Relaxed structures from a DFT study of CH2C(O)O adsorbed on Ir(211)

They can include metastable forms and reference structures, such as a clean host or a free molecule. Learned potentials proposed many of the starting structures, and made any amorphous part.

A slab (C2H2Ir72O2), relaxed in rev-vdW-DF2 with the first 36 atoms held:
78
Lattice="10.5678 0 0 -2.1136 10.3543 0 0 0 25" pbc="T T F"
Ir 9.511 0.863 6
Ir 7.397 2.589 6
Ir 5.284 4.314 6
Ir 3.17 6.04 6
Ir 1.057 7.766 6
Ir -1.057 9.492 6
Ir 3.523 0 6.788
Ir 1.409 1.726 6.788
Ir -0.705 3.451 6.788
Ir 7.75 5.177 6.788
Ir 5.636 6.903 6.788
Ir 3.523 8.629 6.788
Ir 5.988 0.863 7.575
Ir 3.875 2.589 7.575
Ir 1.761 4.314 7.575
Ir -0.352 6.04 7.575
Ir 8.102 7.766 7.575
Ir 5.988 9.492 7.575
Ir 0 0 8.363
Ir 8.454 1.726 8.363
Ir 6.341 3.451 8.363
Ir 4.227 5.177 8.363
Ir 2.114 6.903 8.363
Ir 0 8.629 8.363
Ir 2.466 0.863 9.151
Ir 0.352 2.589 9.151
Ir 8.806 4.314 9.151
Ir 6.693 6.04 9.151
Ir 4.579 7.766 9.151
Ir 2.466 9.492 9.151
Ir 7.045 0 9.938
Ir 4.932 1.726 9.938
Ir 2.818 3.451 9.938
Ir 0.705 5.177 9.938
Ir -1.409 6.903 9.938
Ir 7.045 8.629 9.938
Ir 9.492 0.848 10.717
Ir 7.387 2.576 10.72
Ir 5.273 4.293 10.717
Ir 3.159 6.014 10.707
Ir 1.043 7.749 10.701
Ir -1.08 9.476 10.707
Ir 1.388 1.702 11.458
Ir 9.841 3.428 11.457
Ir 7.731 5.151 11.457
Ir 5.618 6.878 11.458
Ir 3.493 8.61 11.483
Ir 1.397 10.321 11.483
Ir 5.982 0.854 12.262
Ir 3.886 2.591 12.251
Ir 1.751 4.324 12.268
Ir -0.347 6.046 12.255
Ir 8.113 7.758 12.268
Ir 5.989 9.503 12.251
Ir 2.125 6.891 13.047
Ir -0.015 8.638 13.048
Ir 10.564 0.006 13.141
Ir 8.453 1.732 13.147
Ir 6.347 3.451 13.147
Ir 4.234 5.174 13.141
Ir 2.453 0.859 13.775
Ir 0.352 2.584 13.781
Ir 8.82 4.33 13.788
Ir 6.689 6.039 13.781
Ir 4.579 7.752 13.775
Ir 2.42 9.436 13.946
Ir 4.867 1.67 14.503
Ir 2.783 3.371 14.497
Ir 0.691 5.117 14.549
Ir 9.102 6.877 14.549
Ir 6.974 8.578 14.497
Ir 4.89 10.28 14.503
O 1.432 6.44 15.954
C 0.958 7.643 15.98
O -0.316 7.865 15.955
C 1.894 8.789 15.995
H 2.844 8.515 16.468
H 1.435 9.663 16.47

A slab (C2H2Ir72O2), relaxed in rev-vdW-DF2 with the first 36 atoms held:
78
Lattice="10.5678 0 0 -2.1136 10.3543 0 0 0 25" pbc="T T F"
Ir 9.511 0.863 6
Ir 7.397 2.589 6
Ir 5.284 4.314 6
Ir 3.17 6.04 6
Ir 1.057 7.766 6
Ir -1.057 9.492 6
Ir 3.523 0 6.788
Ir 1.409 1.726 6.788
Ir -0.705 3.451 6.788
Ir 7.75 5.177 6.788
Ir 5.636 6.903 6.788
Ir 3.523 8.629 6.788
Ir 5.988 0.863 7.575
Ir 3.875 2.589 7.575
Ir 1.761 4.314 7.575
Ir -0.352 6.04 7.575
Ir 8.102 7.766 7.575
Ir 5.988 9.492 7.575
Ir 0 0 8.363
Ir 8.454 1.726 8.363
Ir 6.341 3.451 8.363
Ir 4.227 5.177 8.363
Ir 2.114 6.903 8.363
Ir 0 8.629 8.363
Ir 2.466 0.863 9.151
Ir 0.352 2.589 9.151
Ir 8.806 4.314 9.151
Ir 6.693 6.04 9.151
Ir 4.579 7.766 9.151
Ir 2.466 9.492 9.151
Ir 7.045 0 9.938
Ir 4.932 1.726 9.938
Ir 2.818 3.451 9.938
Ir 0.705 5.177 9.938
Ir -1.409 6.903 9.938
Ir 7.045 8.629 9.938
Ir 9.498 0.846 10.718
Ir 7.383 2.567 10.715
Ir 5.27 4.297 10.719
Ir 3.152 6.022 10.715
Ir 1.043 7.75 10.718
Ir -1.068 9.478 10.72
Ir 9.85 3.429 11.446
Ir 3.504 8.611 11.446
Ir 1.4 1.693 11.481
Ir 7.724 5.149 11.454
Ir 5.613 6.872 11.454
Ir 1.378 10.339 11.481
Ir 5.973 0.879 12.274
Ir 3.87 2.583 12.296
Ir 1.78 4.303 12.274
Ir -0.346 6.045 12.25
Ir 8.107 7.772 12.251
Ir 5.992 9.498 12.25
Ir 8.457 1.733 13.146
Ir 6.328 3.44 13.146
Ir 4.218 5.162 13.147
Ir 2.12 6.907 13.146
Ir -0.002 8.622 13.136
Ir 8.448 10.352 13.136
Ir 0.311 2.596 13.759
Ir 8.783 4.299 13.769
Ir 6.678 6.022 13.77
Ir 4.569 7.74 13.769
Ir 2.481 9.453 13.759
Ir 2.441 0.833 13.882
Ir 4.988 1.654 14.548
Ir 2.736 3.493 14.549
Ir 0.611 5.143 14.495
Ir 9.093 6.825 14.497
Ir 6.982 8.549 14.497
Ir 4.917 10.256 14.495
C 2.23 0.572 16.029
H 1.187 0.743 16.309
H 0.495 9.938 16.308
C 3.131 1.676 16.374
O 4.416 1.464 16.506
O 2.664 2.893 16.506

A slab (C2H2Ir72O2), relaxed in rev-vdW-DF2 with the first 36 atoms held:
78
Lattice="10.5678 0 0 -2.1136 10.3543 0 0 0 25" pbc="T T F"
Ir 9.511 0.863 6
Ir 7.397 2.589 6
Ir 5.284 4.314 6
Ir 3.17 6.04 6
Ir 1.057 7.766 6
Ir -1.057 9.492 6
Ir 3.523 0 6.788
Ir 1.409 1.726 6.788
Ir -0.705 3.451 6.788
Ir 7.75 5.177 6.788
Ir 5.636 6.903 6.788
Ir 3.523 8.629 6.788
Ir 5.988 0.863 7.575
Ir 3.875 2.589 7.575
Ir 1.761 4.314 7.575
Ir -0.352 6.04 7.575
Ir 8.102 7.766 7.575
Ir 5.988 9.492 7.575
Ir 0 0 8.363
Ir 8.454 1.726 8.363
Ir 6.341 3.451 8.363
Ir 4.227 5.177 8.363
Ir 2.114 6.903 8.363
Ir 0 8.629 8.363
Ir 2.466 0.863 9.151
Ir 0.352 2.589 9.151
Ir 8.806 4.314 9.151
Ir 6.693 6.04 9.151
Ir 4.579 7.766 9.151
Ir 2.466 9.492 9.151
Ir 7.045 0 9.938
Ir 4.932 1.726 9.938
Ir 2.818 3.451 9.938
Ir 0.705 5.177 9.938
Ir -1.409 6.903 9.938
Ir 7.045 8.629 9.938
Ir 9.491 0.846 10.718
Ir 7.383 2.571 10.717
Ir 5.269 4.298 10.721
Ir 3.156 6.022 10.717
Ir 1.042 7.739 10.718
Ir -1.077 9.469 10.719
Ir 1.387 1.7 11.454
Ir 9.845 3.432 11.454
Ir 7.729 5.152 11.456
Ir 5.617 6.883 11.454
Ir 3.505 8.604 11.455
Ir 1.385 10.323 11.459
Ir 5.997 0.867 12.256
Ir 3.882 2.596 12.252
Ir 1.764 4.324 12.255
Ir -0.361 6.06 12.284
Ir 8.115 7.771 12.289
Ir 6.006 9.498 12.266
Ir 0 0.003 13.127
Ir 8.458 1.738 13.146
Ir 6.343 3.451 13.146
Ir 4.234 5.182 13.148
Ir 2.117 6.907 13.145
Ir 0.002 8.627 13.128
Ir 2.458 0.857 13.774
Ir 0.346 2.566 13.772
Ir 8.804 4.309 13.777
Ir 6.68 6.025 13.775
Ir 4.563 7.758 13.779
Ir 2.452 9.48 13.775
Ir 4.871 1.653 14.499
Ir 2.762 3.379 14.5
Ir 0.681 5.08 14.496
Ir 6.961 8.555 14.546
Ir 4.857 10.297 14.496
Ir 9.112 6.836 14.565
H 8.43 9.837 16.275
C 7.662 9.058 16.441
O -1.301 7.213 16.474
H 6.856 9.472 17.062
C 8.31 7.904 17.162
O 8.069 7.613 18.31

A slab (C2H2Ir72O2), relaxed in rev-vdW-DF2 with the first 36 atoms held:
78
Lattice="10.5678 0 0 -2.1136 10.3543 0 0 0 25" pbc="T T F"
Ir 9.511 0.863 6
Ir 7.397 2.589 6
Ir 5.284 4.314 6
Ir 3.17 6.04 6
Ir 1.057 7.766 6
Ir -1.057 9.492 6
Ir 3.523 0 6.788
Ir 1.409 1.726 6.788
Ir -0.705 3.451 6.788
Ir 7.75 5.177 6.788
Ir 5.636 6.903 6.788
Ir 3.523 8.629 6.788
Ir 5.988 0.863 7.575
Ir 3.875 2.589 7.575
Ir 1.761 4.314 7.575
Ir -0.352 6.04 7.575
Ir 8.102 7.766 7.575
Ir 5.988 9.492 7.575
Ir 0 0 8.363
Ir 8.454 1.726 8.363
Ir 6.341 3.451 8.363
Ir 4.227 5.177 8.363
Ir 2.114 6.903 8.363
Ir 0 8.629 8.363
Ir 2.466 0.863 9.151
Ir 0.352 2.589 9.151
Ir 8.806 4.314 9.151
Ir 6.693 6.04 9.151
Ir 4.579 7.766 9.151
Ir 2.466 9.492 9.151
Ir 7.045 0 9.938
Ir 4.932 1.726 9.938
Ir 2.818 3.451 9.938
Ir 0.705 5.177 9.938
Ir -1.409 6.903 9.938
Ir 7.045 8.629 9.938
Ir 9.498 0.834 10.714
Ir 7.377 2.566 10.716
Ir 5.263 4.299 10.715
Ir 3.155 6.022 10.718
Ir 1.041 7.747 10.723
Ir -1.071 9.472 10.716
Ir 1.392 1.701 11.456
Ir 9.839 3.42 11.46
Ir 7.726 5.15 11.457
Ir 5.617 6.883 11.456
Ir 3.502 8.603 11.455
Ir 1.389 10.331 11.456
Ir 5.999 0.871 12.277
Ir 3.888 2.596 12.261
Ir 1.768 4.321 12.256
Ir -0.347 6.047 12.256
Ir 8.104 7.774 12.255
Ir 5.975 9.511 12.289
Ir 0.003 0.002 13.144
Ir 8.463 1.73 13.098
Ir 6.338 3.452 13.127
Ir 4.23 5.184 13.146
Ir 2.118 6.907 13.144
Ir 0.003 8.632 13.142
Ir 2.452 0.854 13.78
Ir 0.339 2.576 13.775
Ir 8.798 4.306 13.78
Ir 6.684 6.016 13.774
Ir 4.577 7.758 13.779
Ir 2.469 9.49 13.78
Ir 4.847 1.668 14.543
Ir 2.74 3.393 14.495
Ir 0.643 5.102 14.5
Ir 9.1 6.831 14.502
Ir 7.019 8.529 14.498
Ir 4.887 10.284 14.564
O 7.472 0.737 16.28
C 5.552 2.205 16.434
C 7.037 2.02 16.518
H 5.28 3.23 16.714
O 7.831 2.895 16.794
H 5.039 1.47 17.081

A slab (C2H2Ir72O2), relaxed in rev-vdW-DF2 with the first 36 atoms held:
78
Lattice="10.5678 0 0 -2.1136 10.3543 0 0 0 25" pbc="T T F"
Ir 9.511 0.863 6
Ir 7.397 2.589 6
Ir 5.284 4.314 6
Ir 3.17 6.04 6
Ir 1.057 7.766 6
Ir -1.057 9.492 6
Ir 3.523 0 6.788
Ir 1.409 1.726 6.788
Ir -0.705 3.451 6.788
Ir 7.75 5.177 6.788
Ir 5.636 6.903 6.788
Ir 3.523 8.629 6.788
Ir 5.988 0.863 7.575
Ir 3.875 2.589 7.575
Ir 1.761 4.314 7.575
Ir -0.352 6.04 7.575
Ir 8.102 7.766 7.575
Ir 5.988 9.492 7.575
Ir 0 0 8.363
Ir 8.454 1.726 8.363
Ir 6.341 3.451 8.363
Ir 4.227 5.177 8.363
Ir 2.114 6.903 8.363
Ir 0 8.629 8.363
Ir 2.466 0.863 9.151
Ir 0.352 2.589 9.151
Ir 8.806 4.314 9.151
Ir 6.693 6.04 9.151
Ir 4.579 7.766 9.151
Ir 2.466 9.492 9.151
Ir 7.045 0 9.938
Ir 4.932 1.726 9.938
Ir 2.818 3.451 9.938
Ir 0.705 5.177 9.938
Ir -1.409 6.903 9.938
Ir 7.045 8.629 9.938
Ir 9.485 0.85 10.7
Ir 7.378 2.574 10.714
Ir 5.267 4.294 10.729
Ir 3.158 6.019 10.716
Ir 1.05 7.741 10.704
Ir -1.073 9.473 10.703
Ir 1.392 1.694 11.476
Ir 9.841 3.43 11.455
Ir 7.728 5.152 11.46
Ir 5.615 6.876 11.455
Ir 3.508 8.603 11.456
Ir 1.382 10.33 11.476
Ir 5.99 0.873 12.255
Ir 3.862 2.572 12.275
Ir 1.772 4.32 12.255
Ir -0.35 6.05 12.261
Ir 8.109 7.772 12.261
Ir 6 9.484 12.272
Ir 10.55 0.014 13.04
Ir 8.452 1.734 13.138
Ir 6.343 3.459 13.141
Ir 4.232 5.183 13.142
Ir 2.126 6.904 13.142
Ir 0.009 8.609 13.064
Ir 0.336 2.589 13.774
Ir 8.803 4.307 13.784
Ir 6.7 6.059 13.789
Ir 4.589 7.767 13.785
Ir 2.464 9.476 13.773
Ir 2.422 0.82 13.857
Ir 4.885 1.65 14.507
Ir 2.753 3.394 14.507
Ir 0.666 5.098 14.497
Ir 9.148 6.843 14.539
Ir 4.856 10.308 14.499
Ir 7.016 8.617 14.554
O -0.289 10.263 15.832
C -1.16 9.354 15.993
O 8.118 9.632 15.954
C -0.775 7.944 16.236
H 0.298 7.832 16.422
H -1.388 7.489 17.033
